Relaxed surfaces of Ba3O3Pb2 (I4/mmm)

Miller indices refer to the conventional cell with roughly a = 3.9 Å, c = 24.9 Å. A slab's termination, or an adsorbate's site, needn't be the most stable one. Unless it was free, the lattice is the bulk crystal's, which may come from another functional.

A (001) slab (3 Ba, 3 O and 2 Pb atoms), relaxed in RPBE with the first 2 atoms held:
8
Lattice="3.9543 0 0 0 3.9543 0 0 0 26.2158" pbc="T T F"
Ba 0 0 12.654
O 1.977 1.977 12.782
Pb 0 0 7.745
Pb 1.977 1.977 9.655
O 0 0 15.529
Ba 1.977 1.977 15.498
O 1.977 1.977 18.159
Ba 0 0 18.27

A (001) slab with H added as an adsorbate (6 Ba, 1 H, 6 O and 4 Pb atoms), relaxed in RPBE with the first 8 atoms held:
17
Lattice="3.9543 3.9543 0 -3.9543 3.9543 0 0 0 26.2158" pbc="T T F"
Pb 0 0 6.495
Pb 0 3.954 6.495
Pb -1.977 1.977 8.405
Pb 1.977 1.977 8.405
Ba 0 0 11.404
Ba 0 3.954 11.404
O -1.977 1.977 11.532
O 1.977 1.977 11.532
Ba -1.973 1.977 14.111
Ba -1.965 5.931 14.304
O 0.016 3.982 14.554
O 0.016 7.881 14.554
O 1.792 1.977 16.952
Ba 0.052 3.923 17.142
Ba -3.903 3.986 17.142
O -1.963 1.977 17.51
H -1.966 1.977 18.494

A (001) slab (6 Ba, 6 O and 4 Pb atoms), relaxed in RPBE with the first 8 atoms held:
16
Lattice="3.9543 3.9543 0 -3.9543 3.9543 0 0 0 26.2158" pbc="T T F"
Pb 0 0 6.495
Pb 0 3.954 6.495
Pb -1.977 1.977 8.405
Pb 1.977 1.977 8.405
Ba 0 0 11.404
Ba 0 3.954 11.404
O -1.977 1.977 11.532
O 1.977 1.977 11.532
Ba -1.971 1.977 14.25
O -3.95 3.952 14.283
O 0.004 3.956 14.283
Ba -1.971 5.931 14.251
O 1.935 1.977 16.918
O 1.934 5.931 16.918
Ba -3.934 3.954 17.027
Ba 0.02 3.955 17.027
